Relaxed structures from a DFT study of gaseous MoO2Cl(OtBu); name: (tert-butoxo)chlorodioxomolybdenum

They can include metastable forms and fragments. An ion may have rearranged or come apart. Learned potentials proposed many of the starting structures.

The neutral form of MoO2Cl(OtBu) (4 C, 1 Cl, 9 H, 1 Mo and 3 O atoms, singlet), relaxed in ωB97X-D3(BJ):
18
pbc="F F F"
Mo 0.473 2.282 0.908
O 0.895 1.575 2.362
O 1.675 3.353 0.477
Cl -1.496 3.375 1.157
C -1.2 -0.592 0.612
C -0.027 -0.411 -0.35
C 1.214 -1.161 0.123
C -0.409 -0.787 -1.778
O 0.313 1.006 -0.397
H -2.056 0.026 0.297
H -1.521 -1.645 0.628
H -0.915 -0.313 1.639
H 1.503 -0.835 1.135
H 1.014 -2.243 0.155
H 2.055 -0.981 -0.562
H -0.671 -1.855 -1.83
H -1.276 -0.197 -2.112
H 0.43 -0.596 -2.462

The cation of MoO2Cl(OtBu) (4 C, 1 Cl, 9 H, 1 Mo and 3 O atoms, charge +1, doublet), relaxed in ωB97X-D3(BJ):
18
pbc="F F F"
Mo -0.13 1.683 1.942
O -1.261 0.923 2.874
O 1.35 1.164 2.472
Cl -0.313 3.887 2.06
C -0.423 -1.371 0.495
C -0.209 -0.206 -0.453
C 1.519 -0.23 -0.818
C -0.873 -0.272 -1.818
O -0.299 1.008 0.101
H -1.475 -1.338 0.829
H -0.249 -2.328 -0.015
H 0.225 -1.312 1.382
H 2.023 -0.142 0.151
H 1.614 -1.216 -1.289
H 1.691 0.613 -1.494
H -0.614 -1.202 -2.34
H -1.963 -0.258 -1.642
H -0.612 0.597 -2.437

The anion of MoO2Cl(OtBu) (4 C, 1 Cl, 9 H, 1 Mo and 3 O atoms, charge -1, doublet), relaxed in ωB97X-D3(BJ):
18
pbc="F F F"
Mo 0.548 2.217 1.063
O 0.088 1.683 2.623
O 2.225 2.378 0.775
Cl -0.704 4.093 0.314
C -1.177 -0.938 0.679
C -0.169 -0.344 -0.314
C 1.252 -0.809 0.036
C -0.517 -0.768 -1.746
O -0.269 1.068 -0.276
H -2.197 -0.62 0.409
H -1.139 -2.041 0.684
H -0.962 -0.567 1.693
H 1.499 -0.561 1.081
H 1.352 -1.9 -0.091
H 1.986 -0.302 -0.61
H -0.509 -1.866 -1.858
H -1.517 -0.39 -2.011
H 0.209 -0.333 -2.452
